Relaxed structures from a DFT study of Mn on In's site at the antiphase boundary on (110) in InP (F-43m)

They can include metastable forms and reference structures, such as a clean host or a free molecule. Learned potentials proposed many of the starting structures, and made any amorphous part.

A guest at one site (In95MnP96, charge -1, net moment 5 μB), relaxed in r2SCAN:
192
Lattice="0 11.8138 0 -12.5304 0 0 0 0 33.4291" pbc="T T T"
P 0 4.748 1.005
P -8.361 4.752 1.005
P -4.168 4.752 1.005
P -8.36 10.667 1.012
P -4.169 10.667 1.012
In -10.446 3.256 1.124
In -6.265 3.29 1.091
In -2.083 3.256 1.124
In -10.482 9.224 1.086
In -6.265 9.208 1.086
In -2.048 9.224 1.086
P 0 10.725 1.09
Mn 0 0.346 3.077
In -8.39 0.367 3.079
In -4.14 0.367 3.079
In -8.36 6.249 3.074
In -4.17 6.249 3.074
In 0 6.243 3.074
P -10.52 1.749 3.175
P -2.01 1.749 3.176
P -6.265 1.799 3.173
P -10.444 7.721 3.171
P -6.265 7.715 3.17
P -2.085 7.721 3.171
P -8.358 4.769 5.147
P -4.172 4.769 5.147
P 0 4.762 5.146
P -8.36 10.672 5.14
P -4.169 10.672 5.14
P 0.001 10.732 5.056
In -10.441 3.281 5.214
In -6.265 3.31 5.25
In -2.089 3.281 5.214
In -10.484 9.242 5.253
In -6.265 9.222 5.256
In -2.046 9.242 5.253
In -8.36 0.193 7.308
In -4.17 0.193 7.308
In 0 0.168 7.267
P -10.448 1.726 7.336
P -6.265 1.726 7.342
P -2.082 1.726 7.336
In -8.359 6.104 7.315
In -4.17 6.104 7.315
In 0 6.1 7.311
P -10.444 7.642 7.343
P -6.265 7.635 7.346
P -2.085 7.642 7.343
P -10.443 2.701 9.33
P -6.265 2.706 9.334
P -2.086 2.701 9.33
In -8.357 4.243 9.344
In -4.173 4.243 9.344
In 0.001 4.243 9.342
P -10.444 8.614 9.338
P -6.265 8.614 9.338
P -2.085 8.614 9.338
In -8.355 10.154 9.345
In -4.175 10.154 9.345
In 0 10.164 9.335
In -10.443 1.128 11.412
In -6.265 1.127 11.414
In -2.087 1.128 11.412
In -10.443 7.034 11.414
In -6.265 7.032 11.414
In -2.087 7.034 11.414
P -8.354 5.565 11.536
P -4.176 5.565 11.536
P 0 5.564 11.535
P -8.353 11.474 11.538
P -4.176 11.474 11.538
P 0.001 11.473 11.534
P -10.442 2.619 13.518
P -6.265 2.619 13.519
P -2.088 2.619 13.518
P -10.442 8.526 13.519
P -6.265 8.526 13.519
P -2.088 8.526 13.519
In -8.354 4.096 13.611
In -4.176 4.096 13.611
In 0.001 4.096 13.61
In -8.353 10.003 13.61
In -4.176 10.003 13.61
In 0.001 10.003 13.608
In -10.442 1.145 15.613
In -6.265 1.145 15.614
In -2.088 1.145 15.613
In -10.442 7.053 15.614
In -6.265 7.052 15.614
In -2.088 7.053 15.614
P -8.353 5.575 15.695
P -4.176 5.575 15.695
P 0.001 5.575 15.695
P -8.353 11.482 15.695
P -4.176 11.482 15.695
P 0.001 11.482 15.694
P -10.441 2.621 17.711
P -6.265 2.621 17.711
P -2.088 2.621 17.711
P -10.442 8.528 17.711
P -6.265 8.528 17.711
P -2.088 8.528 17.711
In -8.353 4.099 17.786
In -4.176 4.099 17.786
In 0.001 4.099 17.786
In -8.353 10.006 17.786
In -4.176 10.006 17.786
In 0.001 10.006 17.786
In -10.442 1.142 19.79
In -6.265 1.142 19.79
In -2.088 1.142 19.79
In -10.442 7.049 19.79
In -6.265 7.049 19.79
In -2.088 7.049 19.79
P -8.353 5.573 19.887
P -4.176 5.573 19.887
P 0.001 5.573 19.887
P -8.353 11.48 19.887
P -4.176 11.48 19.887
P 0.001 11.48 19.887
P -10.441 2.612 21.869
P -6.265 2.612 21.869
P -2.088 2.612 21.869
P -10.442 8.519 21.869
P -6.265 8.519 21.869
P -2.088 8.519 21.869
In -8.353 4.08 21.986
In -4.176 4.08 21.986
In 0.001 4.08 21.986
In -8.353 9.987 21.986
In -4.176 9.987 21.986
In 0.001 9.988 21.986
In -10.442 1.291 24.057
In -6.265 1.29 24.056
In -2.088 1.291 24.057
P -8.353 5.657 24.072
P -4.176 5.657 24.072
P 0.001 5.657 24.072
In -10.442 7.198 24.057
In -6.265 7.198 24.056
In -2.088 7.198 24.056
P -8.353 11.563 24.072
P -4.176 11.563 24.072
P 0.001 11.563 24.072
In -10.442 3.141 26.094
In -6.265 3.142 26.093
In -2.088 3.141 26.094
P -8.353 4.681 26.066
P -4.176 4.681 26.066
P 0.001 4.681 26.065
In -10.442 9.05 26.093
In -6.265 9.049 26.093
In -2.087 9.05 26.093
P -8.353 10.588 26.066
P -4.176 10.588 26.066
P 0.001 10.59 26.067
In -8.354 0.348 28.165
In -4.175 0.348 28.165
In 0.001 0.348 28.169
In -8.354 6.255 28.163
In -4.175 6.255 28.163
In 0.001 6.255 28.163
P -10.442 1.818 28.272
P -6.265 1.816 28.27
P -2.088 1.818 28.272
P -10.442 7.724 28.27
P -6.265 7.723 28.27
P -2.088 7.724 28.27
P -8.355 4.761 30.251
P -4.175 4.761 30.251
P 0.001 4.76 30.25
P -8.355 10.668 30.252
P -4.175 10.668 30.252
P 0 10.672 30.257
In -10.444 3.282 30.362
In -6.265 3.288 30.356
In -2.086 3.282 30.362
In -10.446 9.193 30.356
In -6.265 9.195 30.355
In -2.083 9.193 30.356
In -8.359 0.333 32.359
In -4.17 0.333 32.359
In 0 0.302 32.396
P -10.449 1.804 32.429
P -6.265 1.805 32.424
P -2.081 1.804 32.429
In -8.358 6.24 32.356
In -4.172 6.24 32.356
In 0 6.236 32.358
P -10.444 7.716 32.428
P -6.265 7.713 32.425
P -2.086 7.716 32.428

A guest at one site (In95MnP96, charge -1, net moment 5 μB), relaxed in r2SCAN:
192
Lattice="0 11.8138 0 -12.5304 0 0 0 0 33.4291" pbc="T T T"
P -8.355 4.757 1.01
P -4.174 4.757 1.01
P 0.001 4.756 1.011
P -8.355 10.662 1.01
P -4.174 10.662 1.009
P 0.001 10.664 1.011
In -10.444 3.276 1.102
In -6.265 3.283 1.095
In -2.085 3.276 1.102
In -10.445 9.185 1.097
In -6.265 9.19 1.093
In -2.084 9.185 1.097
In -8.36 0.333 3.095
In -4.17 0.333 3.095
In 0.001 0.3 3.125
In -8.358 6.243 3.094
In -4.171 6.243 3.094
In 0.001 6.233 3.102
P -10.449 1.802 3.189
P -6.265 1.803 3.182
P -2.08 1.802 3.189
P -10.446 7.717 3.192
P -6.265 7.714 3.183
P -2.084 7.717 3.192
P 0.001 4.749 5.164
P -8.355 4.763 5.157
P -4.175 4.763 5.157
P -8.358 10.671 5.163
P -4.172 10.671 5.163
P 0.001 10.713 5.238
In -10.436 3.278 5.313
In -6.265 3.302 5.283
In -2.093 3.278 5.313
In -10.468 9.228 5.294
In -6.265 9.217 5.281
In -2.061 9.228 5.294
Mn 0.001 0.369 7.151
In -8.376 0.199 7.341
In -4.154 0.199 7.341
In -8.354 6.095 7.337
In -4.175 6.095 7.337
In 0.001 6.097 7.335
P -10.484 1.688 7.369
P -6.265 1.715 7.356
P -2.046 1.688 7.369
P -10.436 7.628 7.36
P -6.265 7.63 7.358
P -2.093 7.628 7.36
In 0.001 10.3 9.111
P -10.438 2.704 9.339
P -6.265 2.703 9.343
P -2.092 2.704 9.339
P -10.477 8.635 9.335
P -6.265 8.617 9.346
P -2.052 8.635 9.335
In -8.356 4.236 9.365
In -4.173 4.236 9.365
In 0.001 4.232 9.362
In -8.371 10.135 9.356
In -4.158 10.135 9.356
In -10.469 1.118 11.411
In -6.265 1.117 11.418
In -2.06 1.118 11.411
In -6.265 7.031 11.419
In -10.445 7.05 11.396
In -2.084 7.051 11.396
P -8.357 5.573 11.543
P -4.173 5.573 11.543
P 0.001 5.575 11.539
P 0 11.44 11.47
P -8.361 11.479 11.536
P -4.168 11.479 11.536
P -10.444 2.619 13.516
P -6.265 2.619 13.518
P -2.085 2.618 13.516
P -10.445 8.53 13.513
P -6.265 8.532 13.519
P -2.085 8.53 13.513
In -8.356 4.093 13.607
In -4.174 4.093 13.607
In 0.001 4.099 13.606
In -8.357 10.004 13.604
In -4.172 10.004 13.604
In 0.001 10.019 13.57
In -10.445 1.146 15.607
In -6.265 1.144 15.609
In -2.084 1.146 15.607
In -10.443 7.057 15.603
In -6.265 7.053 15.607
In -2.087 7.057 15.603
P -8.354 5.577 15.692
P -4.175 5.577 15.692
P 0.001 5.578 15.693
P -8.355 11.484 15.693
P -4.175 11.484 15.693
P 0.001 11.48 15.68
P -10.442 2.623 17.708
P -6.265 2.623 17.708
P -2.087 2.623 17.708
P -10.442 8.529 17.707
P -6.265 8.529 17.708
P -2.088 8.529 17.707
In -8.354 4.1 17.778
In -4.176 4.1 17.778
In 0.001 4.101 17.779
In -8.354 10.007 17.778
In -4.176 10.007 17.778
In 0.001 10.009 17.771
In -10.442 1.143 19.782
In -6.265 1.143 19.782
In -2.087 1.143 19.782
In -6.265 7.05 19.782
In -10.442 7.05 19.781
In -2.088 7.05 19.781
P -8.353 5.574 19.884
P -4.176 5.574 19.884
P 0.001 5.574 19.884
P -8.353 11.481 19.883
P -4.176 11.481 19.883
P 0.001 11.48 19.88
P -10.442 2.611 21.865
P -6.265 2.612 21.865
P -2.088 2.611 21.865
P -10.442 8.519 21.865
P -6.265 8.519 21.865
P -2.088 8.519 21.865
In -8.353 4.08 21.977
In -4.176 4.08 21.977
In 0.001 4.08 21.977
In -8.353 9.987 21.977
In -4.176 9.987 21.977
In 0.001 9.988 21.975
In -10.442 1.288 24.047
In -6.265 1.288 24.048
In -2.088 1.288 24.047
In -10.442 7.195 24.047
In -6.265 7.195 24.047
In -2.088 7.195 24.047
P -8.353 5.655 24.069
P -4.176 5.655 24.069
P 0.001 5.655 24.069
P -8.353 11.562 24.069
P -4.176 11.562 24.069
P 0.001 11.561 24.068
In -10.442 3.139 26.085
In -6.265 3.139 26.084
In -2.088 3.139 26.084
P -8.353 4.679 26.062
P -4.176 4.679 26.062
P 0.001 4.679 26.063
In -10.442 9.046 26.084
In -6.265 9.046 26.084
In -2.088 9.046 26.084
P -8.353 10.586 26.062
P -4.176 10.586 26.062
P 0.001 10.586 26.062
In -8.353 0.346 28.155
In -4.176 0.346 28.155
In 0.001 0.346 28.155
In -8.353 6.253 28.155
In -4.176 6.253 28.155
In 0.001 6.254 28.155
P -10.442 1.815 28.266
P -6.265 1.815 28.266
P -2.088 1.815 28.266
P -10.441 7.722 28.266
P -6.265 7.722 28.266
P -2.088 7.722 28.266
P -8.353 4.759 30.247
P -4.176 4.759 30.247
P 0.001 4.76 30.248
P -8.353 10.667 30.248
P -4.176 10.667 30.248
P 0.001 10.668 30.248
In -6.265 3.283 30.349
In -10.442 9.191 30.35
In -6.265 9.191 30.349
In -2.087 9.191 30.35
In -10.442 3.283 30.35
In -2.088 3.283 30.35
In -8.354 0.327 32.354
In -4.175 0.327 32.354
In 0.001 0.326 32.356
P -10.442 1.805 32.425
P -6.265 1.804 32.424
P -2.088 1.805 32.425
In -8.354 6.233 32.353
In -4.176 6.233 32.353
In 0.001 6.232 32.354
P -10.442 7.71 32.423
P -6.265 7.71 32.423
P -2.088 7.71 32.423

A guest at one site (In95MnP96, charge -1, net moment 5 μB), relaxed in r2SCAN:
192
Lattice="0 11.8138 0 -12.5304 0 0 0 0 33.4291" pbc="T T T"
P -12.525 4.759 1.014
P -8.36 4.758 1.014
P -4.177 4.759 1.01
P -12.528 10.669 1.011
P -8.357 10.669 1.011
P -4.177 10.666 1.008
In -10.443 3.263 1.131
In -6.272 3.287 1.096
In -2.083 3.287 1.096
In -10.443 9.189 1.095
In -6.27 9.195 1.093
In -2.084 9.195 1.094
In -4.178 0.347 3.084
In -12.489 0.367 3.083
In -8.397 0.367 3.083
In -8.355 6.215 3.124
In -4.178 6.247 3.093
In -0.001 6.215 3.125
P -6.274 1.806 3.181
P -2.082 1.806 3.181
P -10.443 7.706 3.178
P -6.273 7.713 3.178
P -2.083 7.713 3.178
P -10.443 1.866 3.257
P -12.445 4.701 5.144
P -8.442 4.701 5.144
P -4.178 4.755 5.15
P -12.528 10.684 5.15
P -8.359 10.684 5.15
P -4.178 10.676 5.151
Mn -10.444 3.285 5.284
In -6.307 3.336 5.264
In -2.05 3.335 5.264
In -10.443 9.211 5.265
In -6.274 9.218 5.268
In -2.082 9.218 5.268
In -12.485 0.227 7.318
In -8.403 0.227 7.318
In -4.179 0.207 7.32
P -6.276 1.729 7.345
P -2.081 1.728 7.345
P -10.444 1.805 7.309
In -12.526 6.069 7.277
In -8.36 6.069 7.277
In -4.178 6.099 7.314
P -10.443 7.621 7.345
P -6.274 7.625 7.344
P -2.083 7.625 7.344
P -10.443 2.695 9.341
P -6.271 2.708 9.337
P -2.085 2.708 9.337
In -12.519 4.247 9.342
In -8.367 4.247 9.342
In -4.178 4.241 9.347
P -10.444 8.609 9.331
P -6.27 8.613 9.332
P -2.086 8.613 9.332
In -12.528 10.158 9.331
In -8.359 10.158 9.331
In -4.178 10.15 9.342
In -10.443 1.128 11.411
In -6.269 1.125 11.41
In -2.086 1.125 11.41
In -10.443 7.034 11.411
In -6.268 7.034 11.411
In -2.087 7.034 11.411
P -8.354 5.567 11.537
P -4.178 5.568 11.536
P -0.001 5.567 11.537
P -8.355 11.469 11.533
P -4.178 11.472 11.535
P 0 11.469 11.533
P -10.442 2.617 13.522
P -6.266 2.618 13.517
P -2.088 2.618 13.517
P -10.442 8.526 13.518
P -6.265 8.525 13.518
P -2.089 8.525 13.519
In -8.355 4.095 13.608
In -4.177 4.094 13.606
In 0.001 4.095 13.608
In -8.353 10.002 13.606
In -4.177 10.002 13.607
In -0.001 10.002 13.606
In -10.442 1.145 15.613
In -6.265 1.145 15.61
In -2.088 1.145 15.61
In -10.442 7.052 15.61
In -6.265 7.051 15.611
In -2.088 7.051 15.611
P -8.354 5.574 15.694
P -4.177 5.573 15.693
P 0 5.574 15.694
P -8.353 11.481 15.694
P -4.177 11.482 15.693
P 0 11.481 15.694
P -10.441 2.621 17.712
P -6.265 2.62 17.709
P -2.087 2.62 17.709
P -10.441 8.528 17.709
P -6.264 8.527 17.709
P -2.088 8.527 17.709
In -8.353 4.098 17.783
In -4.176 4.098 17.783
In 0.001 4.098 17.783
In -8.353 10.005 17.782
In -4.176 10.005 17.782
In 0.001 10.005 17.782
In -10.441 1.141 19.788
In -6.264 1.141 19.786
In -2.087 1.141 19.786
In -10.441 7.049 19.786
In -6.264 7.048 19.786
In -2.087 7.048 19.786
P -8.352 5.572 19.886
P -4.176 5.572 19.885
P 0.001 5.572 19.886
P -8.352 11.479 19.885
P -4.176 11.479 19.885
P 0.001 11.479 19.885
P -10.441 2.611 21.868
P -6.264 2.611 21.867
P -2.087 2.611 21.867
P -10.441 8.518 21.867
P -6.264 8.518 21.867
P -2.087 8.518 21.867
In -12.529 4.08 21.982
In -8.352 4.08 21.982
In -4.175 4.08 21.982
In -12.529 9.987 21.982
In -8.352 9.987 21.982
In -4.175 9.987 21.982
In -10.441 1.29 24.053
In -6.264 1.29 24.052
In -2.087 1.29 24.052
P -12.529 5.656 24.07
P -8.352 5.656 24.07
P -4.175 5.656 24.07
In -10.441 7.197 24.052
In -6.264 7.197 24.052
In -2.087 7.197 24.052
P -12.529 11.563 24.07
P -8.352 11.563 24.07
P -4.175 11.563 24.07
In -10.441 3.141 26.09
In -6.264 3.141 26.088
In -2.087 3.141 26.088
P -12.529 4.681 26.064
P -8.352 4.681 26.064
P -4.175 4.681 26.064
In -10.441 9.049 26.088
In -6.264 9.049 26.088
In -2.087 9.049 26.088
P -12.529 10.589 26.064
P -8.352 10.589 26.064
P -4.175 10.588 26.064
In -12.529 0.35 28.159
In -8.353 0.35 28.159
In -4.176 0.349 28.159
In -8.353 6.256 28.16
In -4.176 6.256 28.159
In 0.001 6.256 28.16
P -10.441 1.819 28.27
P -6.264 1.818 28.268
P -2.087 1.818 28.268
P -10.441 7.724 28.267
P -6.264 7.725 28.268
P -2.087 7.725 28.268
P -4.176 4.763 30.25
P -12.529 10.67 30.248
P -8.353 10.67 30.248
P -4.176 10.669 30.249
P -8.353 4.763 30.25
P 0.001 4.763 30.25
In -10.441 3.287 30.357
In -6.265 3.287 30.353
In -2.087 3.287 30.353
In -10.441 9.193 30.352
In -6.265 9.194 30.352
In -2.087 9.194 30.352
In -12.525 0.331 32.356
In -8.358 0.331 32.356
In -4.177 0.332 32.354
P -10.442 1.812 32.431
P -6.266 1.807 32.424
P -2.087 1.807 32.424
In -12.529 6.233 32.362
In -8.355 6.233 32.362
In -4.177 6.239 32.356
P -10.442 7.712 32.423
P -6.267 7.714 32.424
P -2.087 7.714 32.424

A guest at one site (In95MnP96, charge -1, net moment 5 μB), relaxed in r2SCAN:
192
Lattice="0 11.8138 0 -12.5304 0 0 0 0 33.4291" pbc="T T T"
P -12.448 4.698 0.997
P -8.435 4.698 0.997
P -4.176 4.748 0.999
P -12.527 10.673 1.001
P -8.356 10.673 1.001
P -4.176 10.666 1
Mn -10.441 3.282 1.076
In -6.303 3.317 1.073
In -2.049 3.317 1.073
In -10.441 9.193 1.077
In -6.271 9.199 1.077
In -2.081 9.199 1.077
In -12.526 6.213 3.027
In -8.357 6.213 3.027
In -4.176 0.35 3.067
In -12.491 0.365 3.068
In -8.392 0.366 3.068
P -10.442 1.865 3.093
In -4.176 6.246 3.06
P -6.272 1.808 3.161
P -2.081 1.808 3.161
P -10.441 7.703 3.166
P -6.273 7.707 3.165
P -2.08 7.707 3.166
P -12.524 4.77 5.138
P -8.359 4.77 5.138
P -4.176 4.769 5.141
P -12.528 10.678 5.138
P -8.354 10.678 5.138
P -4.176 10.675 5.14
In -10.441 3.28 5.211
In -6.271 3.306 5.244
In -2.081 3.306 5.244
In -10.441 9.208 5.244
In -6.269 9.211 5.247
In -2.083 9.211 5.247
In -12.525 0.191 7.312
In -8.358 0.191 7.312
In -4.176 0.191 7.314
P -10.442 1.733 7.341
P -6.266 1.728 7.343
P -2.087 1.728 7.343
In -12.528 6.094 7.309
In -8.355 6.095 7.309
In -4.176 6.097 7.313
P -10.441 7.635 7.346
P -6.266 7.634 7.345
P -2.087 7.634 7.345
P -10.441 2.703 9.338
P -6.265 2.704 9.337
P -2.087 2.704 9.337
In -12.528 4.245 9.348
In -8.355 4.245 9.348
In -4.176 4.244 9.348
P -10.442 8.612 9.339
P -6.265 8.611 9.338
P -2.087 8.611 9.338
In -8.353 10.154 9.348
In -4.176 10.152 9.349
In 0.001 10.154 9.348
In -10.441 1.128 11.419
In -6.265 1.127 11.418
In -2.087 1.127 11.418
In -10.441 7.034 11.419
In -6.265 7.034 11.419
In -2.088 7.034 11.419
P -8.353 5.565 11.539
P -4.176 5.565 11.539
P 0.001 5.565 11.539
P -8.353 11.472 11.54
P -4.176 11.473 11.54
P 0.001 11.472 11.54
P -10.441 2.619 13.523
P -6.265 2.619 13.522
P -2.088 2.619 13.522
P -10.441 8.526 13.522
P -6.265 8.526 13.522
P -2.088 8.526 13.522
In -8.353 4.096 13.615
In -4.176 4.096 13.615
In 0.001 4.096 13.615
In -8.353 10.003 13.615
In -4.176 10.003 13.615
In 0.001 10.003 13.615
In -10.441 1.146 15.619
In -6.265 1.146 15.619
In -2.088 1.146 15.618
In -10.441 7.052 15.619
In -6.265 7.052 15.619
In -2.088 7.052 15.619
P -8.353 5.575 15.698
P -4.176 5.575 15.698
P 0 5.575 15.698
P -8.353 11.482 15.698
P -4.176 11.482 15.698
P 0.001 11.482 15.698
P -10.441 2.622 17.714
P -6.265 2.621 17.714
P -2.088 2.621 17.714
P -10.441 8.528 17.714
P -6.265 8.528 17.714
P -2.088 8.528 17.714
In -8.353 4.099 17.791
In -4.176 4.099 17.791
In 0.001 4.099 17.791
In -8.353 10.006 17.791
In -4.176 10.006 17.791
In 0.001 10.006 17.791
In -10.441 1.143 19.795
In -6.265 1.142 19.795
In -2.088 1.142 19.795
In -10.442 7.049 19.795
In -6.265 7.049 19.794
In -2.088 7.049 19.795
P -8.353 5.572 19.89
P -4.176 5.572 19.89
P 0 5.573 19.89
P -8.353 11.48 19.89
P -4.176 11.48 19.89
P 0.001 11.48 19.89
P -10.442 2.612 21.872
P -6.265 2.612 21.872
P -2.088 2.612 21.872
P -10.442 8.518 21.872
P -6.265 8.519 21.872
P -2.088 8.519 21.872
In -8.353 4.08 21.991
In -4.176 4.08 21.991
In 0.001 4.08 21.991
In -8.353 9.987 21.99
In -4.176 9.987 21.99
In 0.001 9.987 21.99
In -10.442 1.293 24.062
In -6.265 1.291 24.061
In -2.088 1.291 24.061
P -8.353 5.657 24.075
P -4.176 5.657 24.074
P 0.001 5.657 24.075
In -10.442 7.198 24.061
In -6.265 7.198 24.061
In -2.088 7.198 24.061
P -8.354 11.564 24.074
P -4.176 11.564 24.074
P 0.001 11.564 24.074
In -10.441 3.143 26.101
In -6.266 3.143 26.097
In -2.087 3.143 26.097
P -8.353 4.682 26.069
P -4.176 4.681 26.068
P 0.001 4.682 26.069
In -10.441 9.049 26.097
In -6.266 9.049 26.097
In -2.087 9.049 26.097
P -8.353 10.589 26.067
P -4.176 10.588 26.068
P 0.001 10.589 26.067
In -12.525 0.35 28.166
In -8.358 0.35 28.166
In -4.176 0.351 28.164
In -12.528 6.25 28.174
In -8.355 6.25 28.174
In -4.176 6.256 28.167
P -10.442 1.822 28.277
P -6.266 1.816 28.272
P -2.087 1.816 28.272
P -10.441 7.722 28.271
P -6.266 7.722 28.272
P -2.086 7.722 28.272
P -12.523 4.758 30.258
P -8.36 4.758 30.258
P -4.176 4.759 30.252
P -12.527 10.67 30.253
P -8.356 10.67 30.253
P -4.176 10.668 30.25
In -10.441 3.261 30.394
In -6.271 3.289 30.358
In -2.082 3.289 30.358
In -10.441 9.192 30.357
In -6.269 9.198 30.354
In -2.084 9.198 30.354
In -4.176 0.344 32.348
In -12.49 0.36 32.347
In -8.393 0.36 32.347
P -6.272 1.803 32.424
P -2.08 1.803 32.424
In -12.529 6.213 32.387
In -8.354 6.213 32.387
In -4.176 6.243 32.354
P -10.442 7.704 32.42
P -6.27 7.71 32.42
P -2.082 7.71 32.42
P -10.441 1.857 32.501
